Relaxed crystal structures

ScBeSiP (P4/nmm), relaxed in r2SCAN:
{"group": "P4/nmm", "origin": 2, "cell": {"a": 3.551, "c": 9.271}, "sites": [["Sc", "2c", 0.25, 0.25, 0.2328], ["Be", "2b", 0.75, 0.25, 0.5], ["Si", "2a", 0.75, 0.25, 0], ["P", "2c", 0.25, 0.25, 0.644]]}

CrCoSiP (P21), relaxed in r2SCAN:
{"group": "P2_1", "cell": {"a": 4.355, "b": 4.44, "c": 4.693, "beta": 90.26}, "sites": [["Co", "2a", 0.1344, 0.137, 0.877], ["Cr", "2a", 0.3578, 0.8866, 0.3924], ["P", "2a", 0.8454, 0.8601, 0.5716], ["Si", "2a", 0.6555, 0.1657, 0.0767]]}

CrCoSiP (P21), no spin, relaxed in r2SCAN:
{"group": "P2_1", "cell": {"a": 4.34, "b": 4.394, "c": 4.696, "beta": 89.91}, "sites": [["Co", "2a", 0.1352, 0.137, 0.8765], ["Cr", "2a", 0.3603, 0.8871, 0.3948], ["P", "2a", 0.8495, 0.8603, 0.5687], ["Si", "2a", 0.6542, 0.1645, 0.0743]]}

ScTiSiP (Cmcm), relaxed in r2SCAN:
{"group": "Cmcm", "cell": {"a": 3.7, "b": 19.828, "c": 3.674}, "sites": [["Ti", "4c", 0, 0.061, 0.25], ["Sc", "4c", 0, 0.3152, 0.25], ["Si", "4c", 0, 0.4585, 0.25], ["P", "4c", 0, 0.1834, 0.25]]}

ScTiSiP (Pmmn), relaxed in r2SCAN:
{"group": "Pmmn", "origin": 2, "cell": {"a": 3.69, "b": 3.664, "c": 19.904}, "sites": [["Ti", "2a", 0.25, 0.25, 0.0529], ["Si", "2a", 0.25, 0.25, 0.9241], ["Si", "2b", 0.25, 0.75, 0.8423], ["Ti", "2b", 0.25, 0.75, 0.1773], ["P", "2b", 0.25, 0.75, 0.2993], ["Sc", "2b", 0.25, 0.75, 0.6992], ["Sc", "2b", 0.25, 0.75, 0.4337], ["P", "2b", 0.25, 0.75, 0.5673]]}

ScZrSiP (Cmcm), relaxed in r2SCAN:
{"group": "Cmcm", "cell": {"a": 3.806, "b": 20.652, "c": 3.756}, "sites": [["Zr", "4c", 0, 0.0666, 0.25], ["Sc", "4c", 0, 0.3141, 0.25], ["Si", "4c", 0, 0.4583, 0.25], ["P", "4c", 0, 0.1891, 0.25]]}

ScZrSiP (Pmmn), relaxed in r2SCAN:
{"group": "Pmmn", "origin": 2, "cell": {"a": 3.785, "b": 3.752, "c": 20.691}, "sites": [["Zr", "2a", 0.25, 0.25, 0.0507], ["Si", "2a", 0.25, 0.25, 0.9176], ["Si", "2b", 0.25, 0.75, 0.8377], ["Zr", "2b", 0.25, 0.75, 0.1876], ["P", "2b", 0.25, 0.75, 0.3101], ["Sc", "2b", 0.25, 0.75, 0.6907], ["Sc", "2b", 0.25, 0.75, 0.4377], ["P", "2b", 0.25, 0.75, 0.5649]]}
